Relaxed structures: Pm-3m SrHg(110) on P63/mmc RhTe(10-10)

1 cell of SrHg(110) on 1 of RhTe(10-10), with [001] along [1-210]; the film is strained by +1.9% and +1.5% in the plane and −0.8% along its normal. The learned potential PET-MAD placed the film on the substrate, for up to three pairs of terminations. DFT then relaxed up to 6 Å on each side of the interface, with the rest of the substrate held and the rest of the film rigid, and the same atoms of each slab alone.

The interface (5 Hg, 8 Rh, 5 Sr and 8 Te atoms), relaxed in r2SCAN+rVV10:
26
Lattice="4.0058 0 0 0 5.6933 0 0 0 40.32" pbc="T T F"
Te 4.003 1.421 7.369
Rh 1.998 0.047 8.609
Rh 2.004 2.793 8.605
Te 4.003 4.268 9.564
Te 2.002 1.423 10.83
Rh 0.001 2.849 11.916
Rh 4.005 5.69 11.915
Te 2.003 4.27 13.092
Te 0 1.423 14.248
Rh 2.003 2.846 15.412
Rh 2.003 5.69 15.411
Te 0 4.266 16.536
Te 2.002 1.411 17.727
Rh 4.005 0.018 18.829
Rh 0 2.807 18.813
Te 2.002 4.255 19.946
Sr 2.003 1.41 21.454
Hg 0 4.267 22.394
Hg 0 1.317 24.429
Sr 2.003 4.151 24.8
Sr 2.002 1.306 27.396
Hg 4.005 4.153 27.396
Sr 2.003 4.153 30.127
Hg 4.002 1.307 30.207
Hg 3.997 4.151 32.795
Sr 1.999 1.305 32.938

The strained slab of Pm-3m SrHg(110) alone (5 Hg and 5 Sr atoms), relaxed in r2SCAN+rVV10:
10
Lattice="4.0058 0 0 0 5.6933 0 0 0 25.6" pbc="T T F"
Sr 2.003 1.292 7.346
Hg 4.005 4.139 7.556
Hg 0 1.292 10.026
Sr 2.003 4.138 10.141
Sr 2.003 1.292 12.799
Hg 0.001 4.138 12.799
Sr 2.004 4.138 15.53
Hg 4.004 1.292 15.611
Hg 3.998 4.136 18.198
Sr 2 1.29 18.341
